Relaxed structures: P2/c LuTaO4(010) on Fm-3m Na2O(111)

2 cells of LuTaO4(010) on 4 of Na2O(111), with [101] along [1-21]; the film is strained by +2.5% and −2.8% in the plane and −0.5% along its normal. The learned potential PET-MAD placed the film on the substrate, for up to three pairs of terminations. DFT then relaxed up to 6 Å on each side of the interface, with the rest of the substrate held and the rest of the film rigid, and the same atoms of each slab alone.

The interface (16 Lu, 48 Na, 88 O and 16 Ta atoms), relaxed in r2SCAN+rVV10:
168
Lattice="0 6.6883 0 -7.723 0 0 0 0 53.76" pbc="T T F"
Na -5.787 3.339 6.709
Na -1.925 3.339 6.709
Na -7.717 6.683 6.709
Na -3.856 6.683 6.709
O -5.787 1.113 7.531
O -1.926 1.113 7.531
O -7.718 4.457 7.531
O -3.856 4.457 7.531
Na -7.717 2.228 8.338
Na -3.855 2.228 8.338
Na -5.786 5.572 8.338
Na -1.925 5.572 8.338
Na -5.792 1.112 9.914
Na -1.931 1.112 9.914
Na -3.862 4.456 9.914
Na 0 4.456 9.914
O -7.72 2.228 10.694
O -3.859 2.228 10.694
O -5.789 5.572 10.694
O -1.928 5.572 10.694
Na -3.862 0 11.482
Na 0 0 11.482
Na -5.792 3.344 11.482
Na -1.931 3.344 11.482
Na -3.862 2.229 13.058
Na 0 2.229 13.058
Na -5.792 5.574 13.058
Na -1.931 5.574 13.058
O -3.862 0 13.846
O 0 0 13.846
O -5.792 3.344 13.846
O -1.931 3.344 13.846
Na -5.792 1.115 14.634
Na -1.931 1.115 14.634
Na -3.862 4.459 14.634
Na 0 4.459 14.634
Na -3.862 0 16.211
Na 0 0 16.211
Na -5.792 3.344 16.211
Na -1.931 3.344 16.211
O -5.792 1.115 16.999
O -1.931 1.115 16.999
O -3.862 4.459 16.999
O 0 4.459 16.999
Na -3.862 2.229 17.787
Na 0 2.229 17.787
Na -5.792 5.574 17.787
Na -1.931 5.574 17.787
Na -5.796 1.11 19.376
Na -1.93 1.108 19.376
Na -3.86 4.454 19.376
Na -0.003 4.451 19.376
O -3.853 2.227 20.155
O -0.007 2.216 20.178
O -5.802 5.571 20.154
O -1.926 5.56 20.178
Na -5.79 3.336 20.948
Na -3.865 6.681 20.949
Na -1.929 3.332 20.972
Na -0.005 6.675 20.971
Na -3.856 2.223 22.541
Na -5.8 5.567 22.538
Na -0.006 2.206 22.567
Na -1.931 5.55 22.572
O -5.768 3.334 23.274
O -3.891 6.68 23.277
O -1.928 3.309 23.392
O -0.007 6.65 23.39
Na -5.795 1.158 24.129
Na -3.871 4.503 24.134
Na -1.971 1.072 24.161
Na -7.68 4.414 24.158
O -6.701 1.538 26.348
O -2.835 1.113 26.361
O -6.784 4.463 26.356
O -2.996 4.877 26.353
Lu -2.885 2.996 27.339
Lu -6.778 6.345 27.335
Ta -6.75 2.997 27.463
Ta -2.912 6.336 27.466
O -4.896 3.002 28.192
O -0.89 2.985 28.187
O -4.77 6.346 28.188
O -1.046 6.327 28.187
O -2.989 1.281 29.001
O -6.684 1.361 28.999
O -6.841 4.629 29.002
O -2.812 4.701 28.997
Ta -4.837 1.321 29.686
Ta -0.964 4.665 29.685
Lu -0.974 1.321 30.012
Lu -4.828 4.664 30.012
O -4.491 2.716 30.871
O -1.313 3.269 30.868
O -0.629 6.061 30.869
O -5.174 6.614 30.869
O -2.6 1.036 31.666
O -7.064 1.605 31.668
O -6.462 4.38 31.666
O -3.203 4.949 31.668
Lu -2.9 2.992 32.548
Lu -6.761 6.336 32.548
Ta -6.76 2.992 32.882
Ta -2.898 6.337 32.882
O -4.934 2.963 33.615
O -0.863 3.023 33.615
O -1.073 6.307 33.615
O -4.724 6.367 33.615
O -6.656 1.35 34.306
O -3.002 1.292 34.306
O -6.863 4.636 34.306
O -2.795 4.694 34.306
Ta -4.829 1.318 35.039
Ta -0.967 4.663 35.039
Lu -0.969 1.319 35.374
Lu -4.83 4.663 35.374
O -4.529 2.707 36.253
O -1.27 3.277 36.254
O -0.668 6.051 36.253
O -5.132 6.621 36.254
O -2.6 1.036 37.011
O -7.064 1.605 37.013
O -6.462 4.38 37.011
O -3.203 4.949 37.013
Lu -2.9 2.992 37.892
Lu -6.761 6.336 37.892
Ta -6.76 2.992 38.226
Ta -2.898 6.337 38.226
O -4.934 2.963 38.96
O -0.863 3.023 38.959
O -1.073 6.307 38.96
O -4.724 6.367 38.959
O -6.656 1.35 39.651
O -3.002 1.292 39.651
O -6.863 4.636 39.651
O -2.795 4.694 39.651
Ta -4.829 1.318 40.384
Ta -0.967 4.663 40.384
Lu -0.969 1.319 40.718
Lu -4.83 4.663 40.718
O -4.529 2.707 41.598
O -1.27 3.277 41.599
O -0.668 6.051 41.598
O -5.132 6.621 41.599
O -2.57 1.03 42.426
O -7.093 1.609 42.424
O -6.431 4.374 42.426
O -3.232 4.953 42.424
Lu -2.903 2.993 43.282
Lu -6.764 6.337 43.282
Ta -6.764 2.991 43.624
Ta -2.902 6.336 43.624
O -4.924 2.951 44.302
O -0.881 3.033 44.303
O -1.063 6.295 44.302
O -4.743 6.378 44.303
O -6.681 1.325 45.127
O -2.983 1.312 45.129
O -6.845 4.656 45.129
O -2.819 4.669 45.127
Ta -4.832 1.318 45.87
Ta -0.97 4.662 45.87
Lu -0.972 1.319 45.976
Lu -4.834 4.664 45.976
O -4.803 2.777 46.982
O -1.001 3.204 46.984
O -0.942 6.121 46.982
O -4.863 6.549 46.984

The strained slab of P2/c LuTaO4(010) alone (16 Lu, 64 O and 16 Ta atoms), relaxed in r2SCAN+rVV10:
96
Lattice="0 6.6883 0 -7.723 0 0 0 0 34.56" pbc="T T F"
O -2.88 1.101 6.993
O -6.779 1.499 6.993
O -6.742 4.444 6.993
O -2.918 4.843 6.993
Lu -2.899 2.972 8.005
Lu -6.761 6.316 8.005
Ta -6.761 2.971 8.086
Ta -2.899 6.316 8.086
O -4.905 2.97 8.83
O -0.893 2.974 8.83
O -4.754 6.318 8.83
O -1.044 6.314 8.83
O -6.677 1.335 9.646
O -2.983 1.265 9.646
O -6.845 4.609 9.646
O -2.815 4.679 9.646
Ta -4.83 1.3 10.327
Ta -0.968 4.644 10.327
Lu -0.968 1.3 10.652
Lu -4.83 4.644 10.652
O -4.491 2.695 11.512
O -1.308 3.249 11.511
O -0.63 6.039 11.512
O -5.17 6.593 11.511
O -2.599 1.016 12.313
O -7.062 1.585 12.315
O -6.46 4.36 12.313
O -3.201 4.929 12.315
Lu -2.898 2.972 13.195
Lu -6.759 6.316 13.195
Ta -6.758 2.972 13.529
Ta -2.896 6.316 13.529
O -4.933 2.943 14.262
O -0.861 3.003 14.262
O -4.723 6.347 14.262
O -1.071 6.287 14.262
O -6.654 1.33 14.954
O -3 1.272 14.953
O -6.861 4.616 14.953
O -2.793 4.674 14.954
Ta -4.827 1.298 15.686
Ta -0.965 4.643 15.686
Lu -0.967 1.299 16.021
Lu -4.829 4.643 16.021
O -4.528 2.687 16.9
O -1.269 3.257 16.901
O -0.666 6.031 16.9
O -5.13 6.601 16.901
O -2.599 1.016 17.658
O -7.062 1.585 17.66
O -6.46 4.36 17.658
O -3.201 4.929 17.66
Lu -2.898 2.972 18.539
Lu -6.759 6.316 18.539
Ta -6.758 2.972 18.873
Ta -2.896 6.316 18.873
O -4.933 2.943 19.607
O -0.861 3.003 19.607
O -4.723 6.347 19.607
O -1.071 6.287 19.607
O -6.654 1.33 20.298
O -3 1.272 20.298
O -6.861 4.616 20.298
O -2.793 4.674 20.298
Ta -4.827 1.298 21.031
Ta -0.965 4.643 21.031
Lu -0.967 1.299 21.365
Lu -4.829 4.643 21.365
O -4.528 2.687 22.245
O -1.269 3.257 22.246
O -0.666 6.031 22.245
O -5.13 6.601 22.246
O -2.568 1.01 23.074
O -7.091 1.589 23.071
O -6.43 4.354 23.074
O -3.23 4.933 23.071
Lu -2.901 2.973 23.929
Lu -6.763 6.317 23.929
Ta -6.762 2.971 24.271
Ta -2.901 6.316 24.271
O -4.923 2.931 24.949
O -1.061 6.275 24.949
O -0.88 3.013 24.95
O -4.741 6.357 24.95
O -6.679 1.305 25.774
O -2.982 1.292 25.776
O -6.843 4.636 25.776
O -2.817 4.649 25.774
Ta -4.83 1.298 26.518
Ta -0.968 4.642 26.518
Lu -0.97 1.299 26.623
Lu -4.832 4.644 26.623
O -4.802 2.756 27.629
O -0.999 3.184 27.631
O -0.94 6.101 27.629
O -4.861 6.529 27.631
